Relaxed structures from a DFT study of an interstitial O2 molecule in amorphous In-Ga oxide (In:Ga = 1:5)

They can include metastable forms and reference structures, such as a clean host or a free molecule. Learned potentials proposed many of the starting structures, and made any amorphous part.

A periodic cell (Ga60In12O110, charge -2), relaxed in HSE06:
182
Lattice="12.9709 0 0 0 12.9709 0 0 0 12.9709" pbc="T T T"
O 8.229 0.272 0.041
O 5.743 1.744 0.049
O 7.515 8.281 0.092
O 5.749 10.958 0.066
O 10.678 0.379 0.225
Ga 0.253 3.244 0.173
Ga 6.444 12.83 0.16
Ga 3.865 1.296 0.307
O 6.26 5.239 0.331
O 12.826 6.167 0.329
Ga 11.76 7.657 0.316
O 12.668 9.246 0.311
O 9.223 10.687 0.264
O 2.425 7.59 0.355
Ga 9.189 1.836 0.546
Ga 4.716 6.234 0.543
O 0.347 11.611 0.523
Ga 1.073 0.301 0.744
O 10.268 5.294 0.678
O 2.866 12.851 0.704
O 1.696 4.307 0.801
O 7.991 3.266 1.023
In 5.953 3.354 1.445
O 12.127 3.515 1.568
Ga 4.983 10.967 1.725
O 3.814 2.341 1.867
Ga 11.872 5.375 1.897
Ga 0.049 10.357 1.891
O 5.498 12.74 1.872
Ga 9.61 10.71 2.045
O 4.365 4.939 2.132
O 5.02 7.417 2.053
O 11.27 7.354 2.106
O 0.369 1.116 2.22
Ga 2.812 3.847 2.216
In 8.914 4.707 2.176
In 7.046 8.259 2.19
O 9.846 1.947 2.326
In 2.803 8.206 2.31
O 3.478 10.175 2.485
Ga 11.723 2.005 2.592
O 8.31 6.665 2.705
O 11.331 10.642 2.669
O 0.892 8.902 2.771
O 8.93 9.173 2.777
O 6.28 10.138 2.783
O 8.69 12.032 3.007
O 0.35 5.922 3.062
O 0.911 11.499 3.192
O 6.159 2.435 3.293
O 10.631 5.08 3.429
In 4.821 0.909 3.496
Ga 9.834 7.636 3.455
Ga 12.763 7.623 3.549
O 11.329 0.368 3.61
Ga 4.793 6.274 3.619
Ga 9.542 0.587 3.703
O 3.017 6.787 3.77
Ga 0.129 0.04 3.9
Ga 2.54 11.04 3.851
Ga 7.238 11.241 3.895
O 2.139 3.906 3.969
O 7.739 4.488 3.98
O 12.138 2.792 4.301
O 3.514 12.481 4.347
O 11.334 8.35 4.418
Ga 1.585 5.697 4.535
O 6.264 7.405 4.505
O 1.304 1.15 4.736
Ga 7.203 2.92 4.691
O 6.286 12.627 4.675
O 8.649 1.743 4.819
Ga 7.607 6.12 4.823
In 11.343 10.352 4.759
Ga 11.302 4.285 4.911
O 3.905 2.037 5.102
Ga 0.845 2.883 5.147
O 5.01 5.126 5.059
O 9.19 7.035 5.181
O 0.751 7.243 5.211
O 7.734 10.251 5.356
Ga 3.834 3.782 5.547
O 2.171 10.281 5.503
O 12.421 11.92 5.54
O 0.016 4.751 5.669
O 9.572 12.498 5.736
Ga 2.843 0.618 5.753
O 2.577 5.157 6.171
In 6.617 8.793 6.321
Ga 8.141 0.888 6.401
O 6.699 2.249 6.363
Ga 5.729 12.123 6.365
O 10.359 4.224 6.535
Ga 1.387 8.317 6.513
O 10.259 9.889 6.465
O 5.164 10.35 6.488
O 7.785 5.513 6.609
O 3.231 8.151 6.672
O 12.885 9.459 6.678
Ga 9.576 6.064 6.831
Ga 11.1 12.689 6.846
O 1.548 2.62 6.909
Ga 3.459 9.978 6.864
Ga 8.735 10.984 6.861
Ga 0.791 11.172 6.876
O 1.728 12.753 6.944
O 4.292 0.042 7.027
In 4.197 6.306 6.961
O 11.305 6.82 7.005
O 11.675 1.485 7.116
Ga 12.846 5.841 7.182
Ga 11.314 8.64 7.307
O 7.315 12.422 7.269
O 4.419 3.82 7.398
O 5.872 7.328 7.566
Ga 10.458 2.734 7.702
O 9.001 1.54 7.896
Ga 5.911 2.866 7.936
O 7.772 9.745 7.942
O 0.893 7.211 7.98
In 0.574 1.064 8.125
O 2.111 10.263 8.082
O 12.489 12.02 8.086
In 2.308 4.077 8.184
O 9.863 11.904 8.228
O 0.145 4.679 8.59
In 7.194 6.058 8.58
O 9.161 6.728 8.606
Ga 3.947 0.224 8.838
O 7.184 3.937 8.793
O 3.286 5.856 8.827
O 5.216 1.589 9.133
O 11.097 8.864 9.131
Ga 8.823 0.245 9.379
O 2.337 0.897 9.352
O 10.34 3.164 9.475
Ga 1.993 6.963 9.46
In 11.4 10.975 9.464
O 3.948 11.529 9.649
Ga 7.688 10.133 9.706
Ga 8.528 3.206 9.928
O 12.949 1.74 10.016
Ga 2.368 10.417 9.969
Ga 10.106 7.518 10.075
O 2.258 3.655 10.221
O 2.633 8.474 10.221
O 7.705 1.612 10.324
Ga 12.642 5.092 10.323
O 8.321 11.694 10.439
O 10.295 0.396 10.491
O 6.568 6.545 10.547
O 6.068 9.72 10.548
O 0.593 10.706 10.463
O 10.979 5.868 10.612
O 8.556 8.726 10.616
Ga 1.759 1.906 10.772
Ga 5.876 1.708 10.924
O 1.073 6.193 10.899
Ga 11.34 1.876 10.994
O 5.59 3.689 10.996
O 8.499 4.634 11.136
Ga 3.771 3.913 11.253
Ga 4.94 11.113 11.276
O 11.018 10.949 11.44
O 5.62 12.862 11.398
Ga 6.477 8.153 11.496
O 3.595 2.071 11.629
O 12.293 3.837 11.64
Ga 6.776 5.012 11.567
O 3.277 10.334 11.786
Ga 3.29 8.524 11.946
Ga 10.27 4.612 11.956
Ga 9.633 12.227 11.98
O 9.992 2.741 12.077
O 10.459 7.964 12.052
Ga 12.727 10.646 12.068
O 3.501 5.402 12.289
O 4.887 7.765 12.356
Ga 9.055 9.063 12.408
O 11.889 0.917 12.636
O 1.203 1.8 12.556
Ga 1.635 5.954 12.73
